Relaxed structures from a DFT study of these cases:
- Ag in place of one W atom in the top plane of the W(100) surface
- Ag in place of one W atom 1.5 Å below the W(100) surface
- Ag in place of one W atom 3.1 Å below the W(100) surface
- Ag in place of one W atom 4.6 Å below the W(100) surface

They can include metastable forms, forms that only their symmetry keeps from distorting, and reference structures, such as a clean host or a free molecule. Many lattices were held, and may come from another functional. Learned potentials proposed many of the starting structures, and made any amorphous part.

A slab (56 W atoms), relaxed in rev-vdW-DF2 with the first 16 atoms held:
56
Lattice="8.9724 0 0 0 8.9724 0 0 0 23" pbc="T T F"
W 2.243 0 5.5
W 6.729 0 5.5
W 0 2.243 5.5
W 4.486 2.243 5.5
W 2.243 4.486 5.5
W 6.729 4.486 5.5
W 0 6.729 5.5
W 4.486 6.729 5.5
W 0 0 7.086
W 4.486 0 7.086
W 2.243 2.243 7.086
W 6.729 2.243 7.086
W 0 4.486 7.086
W 4.486 4.486 7.086
W 2.243 6.729 7.086
W 6.729 6.729 7.086
W 2.245 0 8.661
W 6.731 0 8.661
W 4.484 2.243 8.661
W 8.971 2.243 8.661
W 2.245 4.486 8.661
W 6.731 4.486 8.661
W 4.484 6.729 8.661
W 8.971 6.729 8.661
W 0.002 0 10.249
W 4.488 0 10.249
W 2.241 2.243 10.249
W 6.728 2.243 10.249
W 0.002 4.486 10.249
W 4.488 4.486 10.249
W 2.241 6.729 10.249
W 6.728 6.729 10.249
W 2.259 0 11.821
W 6.745 0 11.821
W 4.471 2.243 11.821
W 8.957 2.243 11.821
W 2.258 4.486 11.821
W 6.745 4.486 11.821
W 4.471 6.729 11.821
W 8.957 6.729 11.821
W 0.041 0 13.422
W 4.527 0 13.422
W 2.203 2.243 13.422
W 6.689 2.243 13.422
W 0.04 4.486 13.422
W 4.527 4.486 13.422
W 2.203 6.73 13.422
W 6.689 6.729 13.422
W 2.496 0 14.895
W 6.982 0 14.894
W 4.234 2.244 14.894
W 8.72 2.243 14.894
W 2.496 4.487 14.894
W 6.982 4.486 14.894
W 4.234 6.73 14.894
W 8.72 6.729 14.894

A slab (1 Ag and 55 W atoms), relaxed in rev-vdW-DF2 with the first 16 atoms held:
56
Lattice="8.9724 0 0 0 8.9724 0 0 0 23" pbc="T T F"
W 2.243 0 5.5
W 6.729 0 5.5
W 0 2.243 5.5
W 4.486 2.243 5.5
W 2.243 4.486 5.5
W 6.729 4.486 5.5
W 0 6.729 5.5
W 4.486 6.729 5.5
W 0 0 7.086
W 4.486 0 7.086
W 2.243 2.243 7.086
W 6.729 2.243 7.086
W 0 4.486 7.086
W 4.486 4.486 7.086
W 2.243 6.729 7.086
W 6.729 6.729 7.086
W 2.243 0 8.656
W 6.73 -0.001 8.656
W 0 2.243 8.661
W 4.486 2.243 8.673
W 2.243 4.487 8.655
W 6.73 4.487 8.656
W 0 6.729 8.653
W 4.486 6.729 8.661
W 0 0.003 10.248
W 4.486 0.006 10.249
W 2.249 2.243 10.249
W 6.724 2.243 10.249
W 0 4.484 10.248
W 4.486 4.481 10.249
W 2.246 6.729 10.248
W 6.727 6.729 10.248
W 2.248 0.005 11.804
W 6.724 0.005 11.804
W 0 2.243 11.807
W 4.486 2.243 11.839
W 2.248 4.481 11.804
W 6.724 4.481 11.804
W 0 6.729 11.791
W 4.487 6.729 11.807
W 2.23 2.243 13.44
W 6.743 2.243 13.441
W -0.001 4.49 13.432
W 4.486 4.5 13.441
W 2.24 6.729 13.432
W 6.734 6.729 13.433
W 0 8.969 13.432
W 4.486 8.958 13.44
W 0.003 2.244 14.829
W 2.237 4.49 14.822
W 6.732 4.49 14.823
W 0.004 6.731 14.813
W 4.489 6.73 14.828
W 2.237 8.968 14.822
W 6.732 8.968 14.823
Ag 4.485 2.242 15.209

A slab (1 Ag and 55 W atoms), relaxed in rev-vdW-DF2 with the first 16 atoms held:
56
Lattice="8.9724 0 0 0 8.9724 0 0 0 23" pbc="T T F"
W 2.243 0 5.5
W 6.729 0 5.5
W 0 2.243 5.5
W 4.486 2.243 5.5
W 2.243 4.486 5.5
W 6.729 4.486 5.5
W 0 6.729 5.5
W 4.486 6.729 5.5
W 0 0 7.086
W 4.486 0 7.086
W 2.243 2.243 7.086
W 6.729 2.243 7.086
W 0 4.486 7.086
W 4.486 4.486 7.086
W 2.243 6.729 7.086
W 6.729 6.729 7.086
W 2.243 -0.001 8.655
W 6.729 0.002 8.668
W -0.001 2.243 8.655
W 4.487 2.243 8.655
W 2.243 4.487 8.655
W 6.729 4.484 8.668
W 0.002 6.729 8.668
W 4.484 6.729 8.668
W 0.003 0.003 10.247
W 4.483 0.003 10.247
W 6.729 2.243 10.236
W 0.003 4.483 10.247
W 4.483 4.483 10.247
W 2.243 6.729 10.236
W 6.729 6.729 10.243
W 2.243 2.243 10.263
W 2.242 0.031 11.815
W 0.031 2.243 11.815
W 4.455 2.243 11.815
W 2.243 4.455 11.815
W 6.729 4.519 11.825
W 4.519 6.729 11.825
W 8.94 6.729 11.825
W 6.729 8.94 11.825
W 6.729 2.243 13.274
W 2.243 6.729 13.274
W 0.043 0.043 13.452
W 4.442 0.044 13.451
W 0.044 4.443 13.451
W 4.443 4.443 13.452
W 6.73 6.729 13.489
Ag 2.242 2.243 13.856
W 6.725 0.124 14.882
W 6.731 4.363 14.882
W 0.124 6.727 14.883
W 4.364 6.732 14.882
W 4.913 2.243 14.97
W 8.544 2.243 14.971
W 2.242 4.914 14.97
W 2.243 8.545 14.97

A slab (1 Ag and 55 W atoms), relaxed in rev-vdW-DF2 with the first 16 atoms held:
56
Lattice="8.9724 0 0 0 8.9724 0 0 0 23" pbc="T T F"
W 2.243 0 5.5
W 6.729 0 5.5
W 0 2.243 5.5
W 4.486 2.243 5.5
W 2.243 4.486 5.5
W 6.729 4.486 5.5
W 0 6.729 5.5
W 4.486 6.729 5.5
W 0 0 7.086
W 4.486 0 7.086
W 2.243 2.243 7.086
W 6.729 2.243 7.086
W 0 4.486 7.086
W 4.486 4.486 7.086
W 2.243 6.729 7.086
W 6.729 6.729 7.086
W 2.244 0 8.66
W 6.726 0 8.663
W 0.001 2.245 8.658
W 4.483 2.245 8.659
W 2.246 4.486 8.691
W 6.736 4.486 8.66
W 0.001 6.727 8.658
W 4.483 6.727 8.659
W 8.965 0 10.249
W 2.238 2.209 10.237
W 4.532 4.486 10.229
W 8.944 4.486 10.244
W 2.238 6.763 10.236
W 4.487 0 10.252
W 6.728 2.237 10.254
W 6.728 6.735 10.254
W 2.251 0 11.822
W 6.738 0 11.82
W 8.959 2.245 11.82
W 4.461 2.259 11.822
Ag 2.296 4.486 11.803
W 6.754 4.486 11.824
W 4.461 6.714 11.822
W 8.96 6.728 11.821
W 0.032 0 13.414
W 4.515 0 13.426
W 6.695 2.251 13.436
W 6.695 6.722 13.435
W 2.191 2.223 13.461
W 0.038 4.486 13.467
W 4.571 4.486 13.469
W 2.191 6.749 13.461
W 2.496 0 14.918
W 6.974 0 14.908
W 4.266 2.229 14.881
W 8.732 2.185 14.906
W 2.492 4.486 14.887
W 7.001 4.487 14.917
W 4.267 6.741 14.88
W 8.731 6.789 14.907

A slab (1 Ag and 55 W atoms), relaxed in rev-vdW-DF2 with the first 16 atoms held:
56
Lattice="8.9724 0 0 0 8.9724 0 0 0 23" pbc="T T F"
W 2.243 0 5.5
W 6.729 0 5.5
W 0 2.243 5.5
W 4.486 2.243 5.5
W 2.243 4.486 5.5
W 6.729 4.486 5.5
W 0 6.729 5.5
W 4.486 6.729 5.5
W 0 0 7.086
W 4.486 0 7.086
W 2.243 2.243 7.086
W 6.729 2.243 7.086
W 0 4.486 7.086
W 4.486 4.486 7.086
W 2.243 6.729 7.086
W 6.729 6.729 7.086
W 2.246 0.032 8.636
W 2.246 4.454 8.636
W 4.515 6.729 8.64
W 8.937 6.729 8.634
W 6.731 0.004 8.668
W 4.49 2.243 8.666
W 8.964 2.243 8.668
W 6.731 4.482 8.668
Ag 2.225 6.729 10.237
W 2.245 2.243 10.258
W 6.728 2.243 10.255
W 0.019 4.501 10.252
W 4.476 4.499 10.253
W 6.724 6.729 10.252
W 0.019 8.957 10.252
W 4.476 8.96 10.253
W 6.743 0.006 11.827
W 4.476 2.243 11.83
W 8.952 2.243 11.822
W 6.743 4.481 11.827
W 8.918 6.729 11.849
W 2.263 0.037 11.852
W 2.263 4.449 11.852
W 4.491 6.729 11.859
W 0.041 0.004 13.428
W 4.531 0.006 13.436
W 6.697 2.243 13.43
W 0.041 4.482 13.428
W 4.531 4.48 13.436
W 2.204 6.729 13.374
W 6.694 6.729 13.434
W 2.195 2.243 13.451
W 4.239 2.243 14.9
W 8.737 2.243 14.898
W 2.491 4.527 14.912
W 6.979 4.51 14.9
W 4.197 6.729 14.917
W 8.737 6.729 14.907
W 2.491 8.931 14.912
W 6.979 8.949 14.9
